Relaxed structures: CsAgTeS3

In CsAgTeS3, one Ag atom in 4 was replaced by Mg, Cd or Pb. All runs used one cell of 24 atoms, in which the atoms and the lattice relaxed.

CsAgTeS3 (P21/c), relaxed in r2SCAN:
{"group": "P2_1/c", "cell": {"a": 7.962, "b": 10.932, "c": 8.72, "beta": 105.94}, "sites": [["Ag", "4e", 0.4289, 0.7477, 0.4809], ["Cs", "4e", 0.0131, 0.2334, 0.383], ["S", "4e", 0.2467, 0.5557, 0.8982], ["S", "4e", 0.2482, 0.5503, 0.4716], ["S", "4e", 0.3788, 0.2219, 0.2219], ["Te", "4e", 0.4197, 0.005, 0.2288]]}

CsAgTeS3 (P21/c), relaxed in r2SCAN+rVV10:
{"group": "P2_1/c", "cell": {"a": 7.833, "b": 10.793, "c": 8.567, "beta": 106.06}, "sites": [["Ag", "4e", 0.4247, 0.7465, 0.4787], ["Cs", "4e", 0.01, 0.233, 0.3824], ["S", "4e", 0.2432, 0.5463, 0.4659], ["S", "4e", 0.2433, 0.5532, 0.9014], ["S", "4e", 0.3771, 0.227, 0.2222], ["Te", "4e", 0.4198, 0.0075, 0.2289]]}

Mg substituting for Ag in CsAgTeS3 (P21/c), 1 in 4, spin-polarized, relaxed in r2SCAN:
24
Lattice="-7.8615 0.0063 0.0514 2.3503 -0.0313 -8.4027 0.0085 -11.0207 -0.0388" pbc="T T T"
Ag -0.981 -2.752 -8.212
S 0.381 -0.554 -8.147
S 0.178 -4.972 -7.555
Cs 1.922 -8.149 -7.407
S -2.941 -2.478 -6.513
Te -2.67 -0.022 -6.372
S -1.475 -8.055 -6.177
Te -1.673 -5.477 -6.159
Cs -6.237 -2.651 -5.133
S -4.518 -10.478 -5.047
Ag -3.421 -8.266 -4.362
S -4.688 -6.034 -4.429
S -0.856 -5.004 -3.993
Ag -2.196 -2.773 -4.03
Cs 0.615 -8.372 -3.333
S -0.977 -0.599 -3.313
Te -3.815 -5.502 -2.3
S -4.123 -3.051 -2.273
S -2.622 -8.496 -1.862
Te -2.808 -0.061 -1.904
Cs -7.409 -2.935 -0.926
S -5.609 -6.241 -0.838
S -5.744 -10.332 -0.203
Mg -4.373 -8.275 -0.156

Mg substituting for Ag in CsAgTeS3 (P21/c), 1 in 4, spin-polarized, relaxed in PBEsol:
24
Lattice="-7.6935 0.0131 0.028 2.2766 -0.031 -8.1633 0.0178 -10.7984 -0.0354" pbc="T T T"
Ag -0.924 -2.711 -7.976
S 0.298 -0.499 -7.899
S 0.136 -4.931 -7.398
Cs 1.85 -8.06 -7.194
S -2.875 -2.528 -6.336
Te -2.526 -0.054 -6.174
S -1.461 -7.95 -5.965
Te -1.766 -5.383 -6.007
Cs -6.099 -2.664 -5.02
S -4.415 -10.321 -4.858
S -4.555 -5.878 -4.351
Ag -3.414 -8.107 -4.266
Ag -2.102 -2.705 -3.911
S -0.881 -4.927 -3.832
S -0.98 -0.524 -3.305
Cs 0.613 -8.146 -3.212
Te -3.628 -5.357 -2.21
S -4.017 -2.887 -2.225
Te -2.87 -0.033 -1.911
S -2.56 -8.263 -1.847
Cs -7.23 -2.76 -0.933
S -5.495 -6.028 -0.764
S -5.6 -10.186 -0.256
Mg -4.306 -8.096 -0.162

Mg substituting for Ag in CsAgTeS3 (P21/c), 1 in 4, spin-polarized, relaxed in r2SCAN+rVV10:
24
Lattice="-7.6954 0.0018 0.0741 2.3257 -0.0336 -8.2788 0.0021 -10.9216 -0.0434" pbc="T T T"
Ag -0.911 -2.715 -8.066
S 0.426 -0.515 -7.989
S 0.219 -4.95 -7.451
Cs 1.918 -8.056 -7.297
S -2.876 -2.502 -6.402
Te -2.584 -0.044 -6.263
S -1.423 -8.022 -6.074
Te -1.644 -5.446 -6.058
Cs -6.122 -2.612 -5.04
S -4.446 -10.407 -4.942
S -4.604 -5.945 -4.385
Ag -3.358 -8.184 -4.298
S -0.804 -5.001 -3.888
Ag -2.11 -2.764 -3.947
Cs 0.65 -8.331 -3.282
S -0.909 -0.579 -3.279
Te -3.717 -5.435 -2.251
S -4.041 -2.982 -2.226
Te -2.753 -0.049 -1.875
S -2.549 -8.388 -1.836
Cs -7.279 -2.945 -0.899
S -5.531 -6.16 -0.797
S -5.656 -10.278 -0.231
Mg -4.311 -8.209 -0.158

Cd substituting for Ag in CsAgTeS3 (P21/c), 1 in 4, spin-polarized, relaxed in r2SCAN:
24
Lattice="-7.8431 0.0023 0.0744 2.3688 -0.0112 -8.4674 0.0032 -11.0526 -0.0138" pbc="T T T"
Ag -0.97 -2.744 -8.256
S 0.391 -0.54 -8.226
S 0.193 -4.959 -7.579
Cs 1.92 -8.158 -7.46
S -2.911 -2.489 -6.526
Te -2.666 -0.033 -6.398
Te -1.643 -5.478 -6.171
S -1.423 -8.055 -6.135
Cs -6.21 -2.649 -5.142
S -4.506 -10.493 -5.044
Ag -3.389 -8.275 -4.377
S -4.667 -6.043 -4.436
S -0.833 -5.007 -4.006
Ag -2.173 -2.782 -4.032
Cs 0.676 -8.407 -3.322
S -0.967 -0.595 -3.333
Te -3.813 -5.494 -2.305
S -4.097 -3.043 -2.276
S -2.565 -8.529 -1.894
Te -2.793 -0.059 -1.923
S -5.635 -6.176 -0.856
Cs -7.393 -2.92 -0.903
S -5.802 -10.451 -0.14
Cd -4.382 -8.306 -0.129

Cd substituting for Ag in CsAgTeS3 (P21/c), 1 in 4, spin-polarized, relaxed in PBEsol:
24
Lattice="-7.6729 0.003 0.0514 2.2949 -0.0141 -8.216 0.0041 -10.837 -0.0172" pbc="T T T"
Ag -0.908 -2.712 -8.015
S 0.322 -0.5 -7.957
S 0.164 -4.922 -7.408
Cs 1.83 -8.088 -7.242
S -2.842 -2.537 -6.347
Te -2.517 -0.065 -6.186
Te -1.73 -5.391 -6.018
S -1.424 -7.956 -5.936
Cs -6.068 -2.67 -5.02
S -4.407 -10.348 -4.849
S -4.538 -5.896 -4.361
Ag -3.391 -8.127 -4.28
Ag -2.077 -2.714 -3.917
S -0.864 -4.94 -3.839
S -0.971 -0.52 -3.317
Cs 0.651 -8.173 -3.204
Te -3.622 -5.362 -2.223
S -3.987 -2.892 -2.224
S -2.529 -8.308 -1.868
Te -2.85 -0.038 -1.915
Cs -7.215 -2.772 -0.912
S -5.513 -5.972 -0.787
S -5.653 -10.306 -0.197
Cd -4.351 -8.131 -0.146

Cd substituting for Ag in CsAgTeS3 (P21/c), 1 in 4, spin-polarized, relaxed in r2SCAN+rVV10:
24
Lattice="-7.6686 0.0012 0.1008 2.3458 -0.0162 -8.339 0.0016 -10.9518 -0.0208" pbc="T T T"
Ag -0.896 -2.707 -8.107
S 0.439 -0.499 -8.057
S 0.242 -4.939 -7.474
Cs 1.931 -8.063 -7.353
S -2.84 -2.513 -6.41
Te -2.571 -0.057 -6.285
Te -1.603 -5.451 -6.066
S -1.355 -8.024 -6.027
Cs -6.091 -2.603 -5.045
S -4.421 -10.419 -4.94
S -4.575 -5.952 -4.389
Ag -3.318 -8.189 -4.314
S -0.774 -5.005 -3.896
Ag -2.083 -2.774 -3.947
Cs 0.719 -8.37 -3.266
S -0.899 -0.574 -3.294
Te -3.708 -5.424 -2.253
S -4.013 -2.972 -2.226
S -2.484 -8.415 -1.868
Te -2.737 -0.043 -1.889
Cs -7.261 -2.927 -0.869
S -5.547 -6.094 -0.809
S -5.702 -10.396 -0.171
Cd -4.312 -8.24 -0.131

Pb substituting for Ag in CsAgTeS3 (P21/c), 1 in 4, relaxed in r2SCAN:
24
Lattice="-7.9478 0.0345 0.3206 2.6586 -0.0436 -8.8312 0.0479 -10.9536 -0.0458" pbc="T T T"
S -3.503 -10.516 -8.617
S 0.595 -0.419 -8.614
Ag -0.827 -2.527 -8.517
S 0.221 -4.912 -7.84
Cs 2.299 -7.961 -7.733
S -2.577 -2.738 -6.552
Te -1.602 -5.31 -6.352
Te -2.583 -0.019 -6.423
S -1.482 -8.119 -6.333
Cs -6.174 -2.61 -5.198
S -4.317 -10.341 -5.04
S -4.553 -5.926 -4.423
Ag -3.18 -8.055 -4.305
S -0.681 -4.988 -4.2
Cs 0.986 -8.423 -3.853
Ag -2.156 -2.856 -3.896
S -0.746 -0.759 -3.359
Te -3.893 -5.361 -2.227
S -4.181 -3.001 -2.24
Te -2.442 -10.814 -2.105
S -1.87 -8.496 -2.134
S -5.777 -6.095 -0.925
Cs -7.481 -2.902 -0.527
Pb -4.313 -8.448 -0.094

Pb substituting for Ag in CsAgTeS3 (P21/c), 1 in 4, relaxed in PBEsol:
24
Lattice="-7.8138 0.0103 0.2421 2.5417 0.0238 -8.4592 0.017 -10.8012 0.0304" pbc="T T T"
S -3.722 -10.469 -8.206
S 0.467 -0.32 -8.179
Ag -0.88 -2.402 -8.124
S 0.184 -4.767 -7.576
Cs 2.086 -7.863 -7.295
S -2.654 -2.725 -6.305
Te -2.583 -0.05 -6.176
S -1.495 -8.064 -6.092
Te -1.681 -5.271 -6.14
Cs -6.082 -2.586 -5.018
S -4.312 -10.179 -4.651
S -4.438 -5.795 -4.331
Ag -3.197 -7.929 -4.107
S -0.739 -4.893 -3.974
Ag -2.102 -2.736 -3.742
Cs 0.893 -8.12 -3.603
S -0.735 -0.645 -3.343
S -4.083 -2.874 -2.15
Te -3.671 -5.236 -2.135
Te -2.498 -10.64 -1.984
S -1.925 -8.282 -1.947
S -5.563 -5.96 -0.803
Cs -7.386 -2.896 -0.621
Pb -4.401 -8.479 -0.199

Pb substituting for Ag in CsAgTeS3 (P21/c), 1 in 4, relaxed in r2SCAN+rVV10:
24
Lattice="-7.7622 0.0372 0.3286 2.6137 -0.0198 -8.6294 0.0522 -10.8868 -0.014" pbc="T T T"
Ag -0.809 -2.456 -8.311
S 0.611 -0.356 -8.325
S 0.268 -4.862 -7.679
Cs 2.283 -7.875 -7.496
S -2.533 -2.739 -6.383
Te -2.485 -0.032 -6.284
S -1.404 -8.106 -6.202
Te -1.562 -5.292 -6.204
Cs -6.05 -2.532 -5.076
S -4.191 -10.274 -4.84
S -4.443 -5.847 -4.35
Ag -3.07 -7.966 -4.165
S -0.632 -4.974 -4.045
Ag -2.075 -2.81 -3.775
Cs 1.016 -8.382 -3.747
S -0.658 -0.712 -3.279
Te -3.773 -5.282 -2.151
S -4.113 -2.925 -2.171
Te -2.359 -10.714 -1.994
S -1.767 -8.389 -2.008
S -5.667 -6.02 -0.853
Cs -7.388 -2.951 -0.491
Pb -4.276 -8.435 -0.155
S -6.08 -10.502 0.207
